Relaxed surfaces of Ba8Pd8O23 (P-1)

Miller indices refer to the conventional cell with roughly a = 10.8 Å, b = 11.5 Å, c = 9.8 Å, alpha = 90.0°, beta = 90.5°, gamma = 90.0°. A slab's termination, or an adsorbate's site, needn't be the most stable one. Unless it was free, the lattice is the bulk crystal's, which may come from another functional.

A (001) slab with CO added as an adsorbate (16 Ba, 1 C, 47 O and 16 Pd atoms), relaxed in r2SCAN with the first 31 atoms held:
80
Lattice="10.7203 0 0 -0.0093 11.5414 0 0 0 23.8527" pbc="T T F"
O 7.265 1.433 6.665
O 1.807 7.213 6.74
O 7.196 7.217 6.733
Ba 6.688 4.319 6.848
Ba 1.265 4.44 6.901
Ba 1.252 9.989 6.903
Ba 6.68 10.105 6.861
O 4.63 0.09 7.493
O 10.01 0.086 7.48
O 4.636 2.792 7.487
O 10.006 2.789 7.47
O 4.546 5.877 7.52
O 9.905 5.877 7.545
O 4.542 8.549 7.524
O 9.905 8.555 7.558
Pd 3.254 1.443 8.146
Pd 8.646 1.436 8.141
Pd 0.622 1.443 8.173
Pd 5.946 1.438 8.187
Pd 3.194 7.211 8.207
Pd 5.859 7.214 8.228
Pd 8.546 7.215 8.22
Pd 0.493 7.213 8.266
O 1.947 0.105 8.871
O 7.315 0.115 8.915
O 1.951 2.785 8.868
O 7.314 2.763 8.905
O 1.865 5.895 8.987
O 7.22 5.889 8.964
O 1.863 8.528 8.987
O 7.222 8.535 8.973
O 4.519 7.208 9.744
O 4.688 1.447 9.765
O 9.863 1.433 9.758
O 9.871 7.216 9.776
Ba 4.027 4.301 9.884
Ba 9.327 4.302 9.884
Ba 3.99 10.119 9.902
Ba 9.326 10.117 9.988
Ba 1.323 1.398 11.38
Ba 6.707 1.396 11.444
Ba 1.312 7.249 11.451
Ba 6.647 7.256 11.472
O 0.793 4.318 11.571
O 6.16 4.328 11.612
O 0.693 10.095 11.639
O 6.001 10.086 11.6
O 3.45 3.001 12.369
O 8.811 3.007 12.367
O 3.451 5.646 12.382
O 8.812 5.639 12.371
O 3.319 8.77 12.428
O 3.315 11.416 12.412
O 8.69 8.731 12.575
O 8.697 11.452 12.561
Pd 2.129 4.318 13.12
Pd 4.813 4.322 13.121
Pd 7.477 4.323 13.146
Pd 10.183 4.319 13.078
Pd 4.681 10.097 13.145
Pd 1.996 10.097 13.202
Pd 7.345 10.099 13.311
Pd 10.049 10.096 13.305
O 0.777 2.974 13.786
O 6.126 2.984 13.826
O 0.776 5.655 13.802
O 6.124 5.658 13.834
O 0.673 8.751 13.938
O 5.966 8.758 13.894
O 0.672 11.448 13.923
O 5.966 11.443 13.881
Ba 3.934 1.435 14.487
Ba 9.428 1.616 14.503
Ba 9.425 7.009 14.523
Ba 3.935 7.211 14.505
O 3.471 4.317 14.613
O 8.872 4.316 14.617
O 3.372 10.102 14.669
C 8.686 10.059 14.771
O 8.695 9.931 15.947

A (001) slab with CO added as an adsorbate (16 Ba, 1 C, 47 O and 16 Pd atoms), relaxed in r2SCAN with the first 31 atoms held:
80
Lattice="10.7203 0 0 -0.0093 11.5414 0 0 0 23.8527" pbc="T T F"
O 7.265 1.433 6.665
O 1.807 7.213 6.74
O 7.196 7.217 6.733
Ba 6.688 4.319 6.848
Ba 1.265 4.44 6.901
Ba 1.252 9.989 6.903
Ba 6.68 10.105 6.861
O 4.63 0.09 7.493
O 10.01 0.086 7.48
O 4.636 2.792 7.487
O 10.006 2.789 7.47
O 4.546 5.877 7.52
O 9.905 5.877 7.545
O 4.542 8.549 7.524
O 9.905 8.555 7.558
Pd 3.254 1.443 8.146
Pd 8.646 1.436 8.141
Pd 0.622 1.443 8.173
Pd 5.946 1.438 8.187
Pd 3.194 7.211 8.207
Pd 5.859 7.214 8.228
Pd 8.546 7.215 8.22
Pd 0.493 7.213 8.266
O 1.947 0.105 8.871
O 7.315 0.115 8.915
O 1.951 2.785 8.868
O 7.314 2.763 8.905
O 1.865 5.895 8.987
O 7.22 5.889 8.964
O 1.863 8.528 8.987
O 7.222 8.535 8.973
O 4.518 7.21 9.744
O 4.687 1.444 9.765
O 9.868 1.434 9.757
O 9.874 7.216 9.774
Ba 4.022 4.301 9.889
Ba 9.331 4.302 9.894
Ba 3.969 10.122 9.909
Ba 9.314 10.119 9.953
Ba 1.334 1.427 11.401
Ba 6.706 1.42 11.45
Ba 1.324 7.227 11.465
Ba 6.644 7.227 11.469
O 0.79 4.323 11.579
O 6.149 4.326 11.608
O 0.784 10.107 11.592
O 6.004 10.093 11.601
O 3.444 3.001 12.379
O 8.804 3.011 12.37
O 3.447 5.648 12.386
O 8.799 5.642 12.368
O 3.348 8.774 12.437
O 3.35 11.424 12.43
O 8.708 8.75 12.488
O 8.705 11.436 12.502
Pd 2.121 4.324 13.134
Pd 4.807 4.323 13.124
Pd 7.473 4.326 13.148
Pd 10.173 4.328 13.09
Pd 2.018 10.102 13.2
Pd 4.714 10.097 13.161
Pd 7.406 10.086 13.235
Pd 10.045 10.096 13.168
O 0.765 2.987 13.799
O 6.122 2.987 13.829
O 0.766 5.661 13.808
O 6.118 5.659 13.833
O 0.66 8.749 13.866
O 6.011 8.74 13.87
O 6.023 11.441 13.87
O 0.655 11.453 13.861
Ba 3.985 1.436 14.497
Ba 9.418 1.566 14.48
Ba 9.39 7.102 14.481
Ba 3.963 7.21 14.507
O 3.471 4.323 14.619
O 8.858 4.327 14.615
O 3.393 10.1 14.676
C 8.278 9.848 15.702
O 8.198 10.861 16.238

A (001) slab with CO added as an adsorbate (16 Ba, 1 C, 47 O and 16 Pd atoms), relaxed in r2SCAN with the first 31 atoms held:
80
Lattice="10.7203 0 0 -0.0093 11.5414 0 0 0 23.8527" pbc="T T F"
O 7.265 1.433 6.665
O 1.807 7.213 6.74
O 7.196 7.217 6.733
Ba 6.688 4.319 6.848
Ba 1.265 4.44 6.901
Ba 1.252 9.989 6.903
Ba 6.68 10.105 6.861
O 4.63 0.09 7.493
O 10.01 0.086 7.48
O 4.636 2.792 7.487
O 10.006 2.789 7.47
O 4.546 5.877 7.52
O 9.905 5.877 7.545
O 4.542 8.549 7.524
O 9.905 8.555 7.558
Pd 3.254 1.443 8.146
Pd 8.646 1.436 8.141
Pd 0.622 1.443 8.173
Pd 5.946 1.438 8.187
Pd 3.194 7.211 8.207
Pd 5.859 7.214 8.228
Pd 8.546 7.215 8.22
Pd 0.493 7.213 8.266
O 1.947 0.105 8.871
O 7.315 0.115 8.915
O 1.951 2.785 8.868
O 7.314 2.763 8.905
O 1.865 5.895 8.987
O 7.22 5.889 8.964
O 1.863 8.528 8.987
O 7.222 8.535 8.973
O 4.518 7.209 9.745
O 4.687 1.446 9.766
O 9.868 1.435 9.757
O 9.875 7.215 9.775
Ba 4.023 4.3 9.888
Ba 9.33 4.303 9.894
Ba 3.961 10.122 9.912
Ba 9.326 10.118 9.953
Ba 1.334 1.417 11.402
Ba 6.71 1.416 11.445
Ba 1.332 7.237 11.463
Ba 6.64 7.237 11.469
O 0.779 4.319 11.585
O 6.142 4.327 11.616
O 0.803 10.102 11.59
O 5.985 10.088 11.586
O 3.432 3.003 12.387
O 8.795 3.013 12.38
O 3.437 5.648 12.389
O 8.791 5.644 12.372
O 3.357 8.773 12.448
O 3.356 11.423 12.435
O 8.719 8.749 12.483
O 8.721 11.427 12.471
Pd 2.111 4.327 13.138
Pd 4.797 4.325 13.13
Pd 10.162 4.331 13.094
Pd 7.462 4.329 13.155
Pd 2.025 10.102 13.207
Pd 4.725 10.098 13.165
Pd 7.416 10.093 13.205
Pd 10.048 10.095 13.171
O 0.753 2.994 13.81
O 6.113 2.992 13.837
O 0.754 5.669 13.804
O 6.107 5.663 13.837
O 0.664 8.75 13.877
O 6.035 8.747 13.869
O 6.043 11.448 13.857
O 0.659 11.453 13.861
Ba 3.992 1.428 14.496
Ba 9.411 1.538 14.472
Ba 9.404 7.112 14.46
Ba 3.973 7.221 14.512
O 3.459 4.328 14.624
O 8.85 4.341 14.624
O 3.405 10.107 14.686
C 10.701 3.582 16.557
O 0.357 4.599 16.872

A (001) slab with CO added as an adsorbate (16 Ba, 1 C, 47 O and 16 Pd atoms), relaxed in r2SCAN with the first 31 atoms held:
80
Lattice="10.7203 0 0 -0.0093 11.5414 0 0 0 23.8527" pbc="T T F"
O 7.265 1.433 6.665
O 1.807 7.213 6.74
O 7.196 7.217 6.733
Ba 6.688 4.319 6.848
Ba 1.265 4.44 6.901
Ba 1.252 9.989 6.903
Ba 6.68 10.105 6.861
O 4.63 0.09 7.493
O 10.01 0.086 7.48
O 4.636 2.792 7.487
O 10.006 2.789 7.47
O 4.546 5.877 7.52
O 9.905 5.877 7.545
O 4.542 8.549 7.524
O 9.905 8.555 7.558
Pd 3.254 1.443 8.146
Pd 8.646 1.436 8.141
Pd 0.622 1.443 8.173
Pd 5.946 1.438 8.187
Pd 3.194 7.211 8.207
Pd 5.859 7.214 8.228
Pd 8.546 7.215 8.22
Pd 0.493 7.213 8.266
O 1.947 0.105 8.871
O 7.315 0.115 8.915
O 1.951 2.785 8.868
O 7.314 2.763 8.905
O 1.865 5.895 8.987
O 7.22 5.889 8.964
O 1.863 8.528 8.987
O 7.222 8.535 8.973
O 4.519 7.207 9.744
O 4.686 1.448 9.764
O 9.863 1.433 9.76
O 9.872 7.216 9.776
Ba 4.025 4.302 9.884
Ba 9.327 4.302 9.884
Ba 3.987 10.12 9.902
Ba 9.327 10.118 9.99
Ba 1.32 1.4 11.382
Ba 6.708 1.398 11.446
Ba 1.308 7.25 11.452
Ba 6.644 7.254 11.471
O 0.791 4.32 11.572
O 6.158 4.328 11.612
O 0.695 10.101 11.637
O 5.996 10.09 11.599
O 3.447 3.002 12.371
O 8.81 3.009 12.369
O 3.448 5.647 12.38
O 8.81 5.64 12.371
O 3.317 8.773 12.424
O 3.314 11.419 12.416
O 8.689 8.729 12.567
O 8.695 11.45 12.562
Pd 2.127 4.321 13.121
Pd 4.811 4.323 13.121
Pd 7.475 4.325 13.146
Pd 10.181 4.322 13.079
Pd 4.678 10.097 13.144
Pd 1.994 10.098 13.201
Pd 7.342 10.093 13.303
Pd 10.045 10.092 13.305
O 0.775 2.978 13.788
O 6.124 2.987 13.827
O 0.774 5.659 13.801
O 6.122 5.661 13.832
O 0.673 8.746 13.931
O 5.96 8.753 13.887
O 0.668 11.444 13.926
O 5.965 11.438 13.881
Ba 3.936 1.437 14.49
Ba 9.429 1.62 14.509
Ba 9.417 7.019 14.516
Ba 3.926 7.211 14.504
O 3.469 4.319 14.612
O 8.87 4.323 14.616
O 3.372 10.1 14.668
C 8.674 10.088 14.773
O 8.678 10.068 15.957

A (001) slab with H2O added as an adsorbate (16 Ba, 2 H, 47 O and 16 Pd atoms), relaxed in r2SCAN with the first 31 atoms held:
81
Lattice="10.7203 0 0 -0.0093 11.5414 0 0 0 23.8527" pbc="T T F"
O 7.265 1.433 6.665
O 1.807 7.213 6.74
O 7.196 7.217 6.733
Ba 6.688 4.319 6.848
Ba 1.265 4.44 6.901
Ba 1.252 9.989 6.903
Ba 6.68 10.105 6.861
O 4.63 0.09 7.493
O 10.01 0.086 7.48
O 4.636 2.792 7.487
O 10.006 2.789 7.47
O 4.546 5.877 7.52
O 9.905 5.877 7.545
O 4.542 8.549 7.524
O 9.905 8.555 7.558
Pd 3.254 1.443 8.146
Pd 8.646 1.436 8.141
Pd 0.622 1.443 8.173
Pd 5.946 1.438 8.187
Pd 3.194 7.211 8.207
Pd 5.859 7.214 8.228
Pd 8.546 7.215 8.22
Pd 0.493 7.213 8.266
O 1.947 0.105 8.871
O 7.315 0.115 8.915
O 1.951 2.785 8.868
O 7.314 2.763 8.905
O 1.865 5.895 8.987
O 7.22 5.889 8.964
O 1.863 8.528 8.987
O 7.222 8.535 8.973
O 4.516 7.212 9.745
O 4.687 1.442 9.765
O 9.868 1.431 9.755
O 9.877 7.218 9.775
Ba 4.024 4.3 9.883
Ba 9.33 4.307 9.889
Ba 3.952 10.122 9.914
Ba 9.33 10.113 9.957
Ba 1.327 1.431 11.397
Ba 6.708 1.419 11.441
Ba 1.345 7.234 11.473
Ba 6.627 7.235 11.482
O 0.802 4.322 11.569
O 6.163 4.325 11.594
O 0.793 10.073 11.603
O 5.957 10.061 11.61
O 3.453 3.005 12.366
O 8.821 3.001 12.353
O 3.46 5.645 12.38
O 8.812 5.639 12.36
O 3.332 11.425 12.416
O 8.699 8.737 12.525
O 3.336 8.778 12.511
O 8.707 11.423 12.474
Pd 2.132 4.323 13.123
Pd 4.823 4.319 13.111
Pd 7.486 4.316 13.132
Pd 10.186 4.321 13.077
Pd 2.005 10.131 13.213
Pd 4.706 10.118 13.185
Pd 7.396 10.097 13.22
Pd 10.023 10.1 13.191
O 0.773 2.982 13.787
O 6.138 2.982 13.813
O 6.147 5.647 13.825
O 0.767 5.661 13.795
O 0.629 11.478 13.844
O 6.033 11.473 13.842
O 0.644 8.767 13.922
O 6.01 8.775 13.907
Ba 3.985 1.461 14.501
Ba 9.404 1.564 14.46
Ba 9.376 7.055 14.482
O 3.487 4.313 14.606
O 8.869 4.315 14.601
Ba 3.986 7.144 14.579
O 3.382 10.241 14.706
H 1.378 8.55 15.487
H 2.606 9.257 15.942
O 2.067 8.47 16.195

A (001) slab with H2O added as an adsorbate (16 Ba, 2 H, 47 O and 16 Pd atoms), relaxed in r2SCAN with the first 31 atoms held:
81
Lattice="10.7203 0 0 -0.0093 11.5414 0 0 0 23.8527" pbc="T T F"
O 7.265 1.433 6.665
O 1.807 7.213 6.74
O 7.196 7.217 6.733
Ba 6.688 4.319 6.848
Ba 1.265 4.44 6.901
Ba 1.252 9.989 6.903
Ba 6.68 10.105 6.861
O 4.63 0.09 7.493
O 10.01 0.086 7.48
O 4.636 2.792 7.487
O 10.006 2.789 7.47
O 4.546 5.877 7.52
O 9.905 5.877 7.545
O 4.542 8.549 7.524
O 9.905 8.555 7.558
Pd 3.254 1.443 8.146
Pd 8.646 1.436 8.141
Pd 0.622 1.443 8.173
Pd 5.946 1.438 8.187
Pd 3.194 7.211 8.207
Pd 5.859 7.214 8.228
Pd 8.546 7.215 8.22
Pd 0.493 7.213 8.266
O 1.947 0.105 8.871
O 7.315 0.115 8.915
O 1.951 2.785 8.868
O 7.314 2.763 8.905
O 1.865 5.895 8.987
O 7.22 5.889 8.964
O 1.863 8.528 8.987
O 7.222 8.535 8.973
O 4.519 7.208 9.745
O 4.686 1.449 9.765
O 9.87 1.436 9.757
O 9.875 7.215 9.775
Ba 4.029 4.307 9.893
Ba 9.337 4.304 9.894
Ba 3.962 10.121 9.905
Ba 9.331 10.122 9.955
Ba 1.351 1.423 11.395
Ba 6.706 1.409 11.444
Ba 1.329 7.234 11.472
Ba 6.66 7.244 11.468
O 0.801 4.332 11.589
O 6.158 4.342 11.62
O 0.812 10.109 11.58
O 5.997 10.099 11.569
O 3.472 3.019 12.385
O 8.809 3.007 12.364
O 8.814 5.635 12.387
O 3.456 5.66 12.415
O 3.365 8.782 12.43
O 3.367 11.439 12.418
O 8.73 8.753 12.485
O 8.734 11.433 12.481
Pd 2.133 4.325 13.146
Pd 4.817 4.329 13.143
Pd 7.489 4.313 13.147
Pd 10.187 4.316 13.098
Pd 4.735 10.108 13.142
Pd 2.038 10.112 13.191
Pd 7.424 10.095 13.2
Pd 10.063 10.095 13.17
O 0.78 2.972 13.796
O 6.131 2.987 13.835
O 0.773 5.645 13.828
O 6.032 8.75 13.841
O 6.049 11.454 13.844
O 6.144 5.668 13.853
O 0.694 8.757 13.866
O 0.675 11.457 13.856
Ba 3.992 1.424 14.496
Ba 9.435 1.531 14.455
Ba 9.412 7.118 14.506
Ba 3.957 7.273 14.531
O 3.481 4.317 14.633
O 8.868 4.28 14.623
O 3.418 10.113 14.668
H 6.762 5.968 15.308
O 7.261 6.224 16.144
H 7.668 5.379 16.371

A (001) slab with H2O added as an adsorbate (16 Ba, 2 H, 47 O and 16 Pd atoms), relaxed in r2SCAN with the first 31 atoms held:
81
Lattice="10.7203 0 0 -0.0093 11.5414 0 0 0 23.8527" pbc="T T F"
O 7.265 1.433 6.665
O 1.807 7.213 6.74
O 7.196 7.217 6.733
Ba 6.688 4.319 6.848
Ba 1.265 4.44 6.901
Ba 1.252 9.989 6.903
Ba 6.68 10.105 6.861
O 4.63 0.09 7.493
O 10.01 0.086 7.48
O 4.636 2.792 7.487
O 10.006 2.789 7.47
O 4.546 5.877 7.52
O 9.905 5.877 7.545
O 4.542 8.549 7.524
O 9.905 8.555 7.558
Pd 3.254 1.443 8.146
Pd 8.646 1.436 8.141
Pd 0.622 1.443 8.173
Pd 5.946 1.438 8.187
Pd 3.194 7.211 8.207
Pd 5.859 7.214 8.228
Pd 8.546 7.215 8.22
Pd 0.493 7.213 8.266
O 1.947 0.105 8.871
O 7.315 0.115 8.915
O 1.951 2.785 8.868
O 7.314 2.763 8.905
O 1.865 5.895 8.987
O 7.22 5.889 8.964
O 1.863 8.528 8.987
O 7.222 8.535 8.973
O 4.518 7.208 9.743
O 4.688 1.447 9.765
O 9.865 1.434 9.758
O 9.874 7.216 9.775
Ba 4.025 4.298 9.888
Ba 9.329 4.303 9.896
Ba 3.962 10.125 9.904
Ba 9.319 10.117 9.961
Ba 1.314 1.42 11.394
Ba 6.713 1.419 11.455
Ba 1.334 7.23 11.459
Ba 6.635 7.236 11.471
O 0.796 4.316 11.578
O 6.157 4.325 11.614
O 0.784 10.099 11.589
O 5.976 10.093 11.585
O 3.449 3.005 12.382
O 8.813 3.007 12.389
O 8.813 5.637 12.369
O 3.464 5.653 12.38
O 3.357 8.765 12.434
O 3.338 11.418 12.426
O 8.707 8.757 12.506
O 8.715 11.437 12.517
Pd 2.13 4.333 13.128
Pd 4.812 4.331 13.128
Pd 10.184 4.322 13.094
Pd 7.484 4.331 13.152
Pd 2.016 10.089 13.197
Pd 4.707 10.092 13.156
Pd 7.402 10.093 13.216
Pd 10.045 10.096 13.19
O 0.796 2.994 13.806
O 6.121 2.999 13.838
O 0.772 5.669 13.801
O 6.125 5.668 13.832
O 0.661 8.738 13.873
O 6.015 8.744 13.86
O 0.681 11.443 13.872
O 6.005 11.45 13.853
Ba 3.833 1.427 14.506
Ba 9.459 1.554 14.543
Ba 9.413 7.091 14.471
Ba 3.968 7.218 14.515
O 3.473 4.334 14.618
O 8.87 4.341 14.617
O 3.389 10.093 14.675
H 6.601 0.66 15.217
H 6.654 2.19 15.279
O 6.925 1.398 15.805

A (001) slab (16 Ba, 46 O and 16 Pd atoms), relaxed in r2SCAN with the first 31 atoms held:
78
Lattice="10.7203 0 0 -0.0093 11.5414 0 0 0 23.8527" pbc="T T F"
O 7.265 1.433 6.665
O 1.807 7.213 6.74
O 7.196 7.217 6.733
Ba 6.688 4.319 6.848
Ba 1.265 4.44 6.901
Ba 1.252 9.989 6.903
Ba 6.68 10.105 6.861
O 4.63 0.09 7.493
O 10.01 0.086 7.48
O 4.636 2.792 7.487
O 10.006 2.789 7.47
O 4.546 5.877 7.52
O 9.905 5.877 7.545
O 4.542 8.549 7.524
O 9.905 8.555 7.558
Pd 3.254 1.443 8.146
Pd 8.646 1.436 8.141
Pd 0.622 1.443 8.173
Pd 5.946 1.438 8.187
Pd 3.194 7.211 8.207
Pd 5.859 7.214 8.228
Pd 8.546 7.215 8.22
Pd 0.493 7.213 8.266
O 1.947 0.105 8.871
O 7.315 0.115 8.915
O 1.951 2.785 8.868
O 7.314 2.763 8.905
O 1.865 5.895 8.987
O 7.22 5.889 8.964
O 1.863 8.528 8.987
O 7.222 8.535 8.973
O 4.518 7.209 9.745
O 4.685 1.446 9.764
O 9.866 1.434 9.758
O 9.874 7.216 9.775
Ba 4.022 4.3 9.891
Ba 9.332 4.302 9.893
Ba 3.96 10.121 9.914
Ba 9.326 10.119 9.961
Ba 1.336 1.418 11.4
Ba 6.705 1.414 11.446
Ba 1.333 7.234 11.464
Ba 6.642 7.237 11.47
O 0.786 4.319 11.582
O 6.148 4.328 11.611
O 0.792 10.105 11.598
O 5.981 10.092 11.591
O 3.441 3.001 12.38
O 8.801 3.008 12.372
O 3.442 5.647 12.389
O 8.802 5.641 12.37
O 3.348 8.773 12.448
O 3.347 11.423 12.44
O 8.711 8.753 12.495
O 8.714 11.435 12.496
Pd 2.118 4.321 13.135
Pd 4.805 4.323 13.127
Pd 10.17 4.323 13.092
Pd 7.47 4.325 13.151
Pd 2.018 10.101 13.212
Pd 4.717 10.099 13.168
Pd 7.406 10.095 13.218
Pd 10.042 10.095 13.186
O 0.761 2.979 13.799
O 6.12 2.988 13.83
O 0.76 5.659 13.81
O 6.117 5.66 13.837
O 0.659 8.746 13.882
O 6.025 8.746 13.872
O 6.03 11.448 13.865
O 0.657 11.452 13.878
Ba 3.976 1.434 14.493
Ba 9.413 1.55 14.459
Ba 9.403 7.094 14.458
Ba 3.972 7.218 14.505
O 3.468 4.32 14.622
O 8.857 4.324 14.619
O 3.399 10.102 14.689
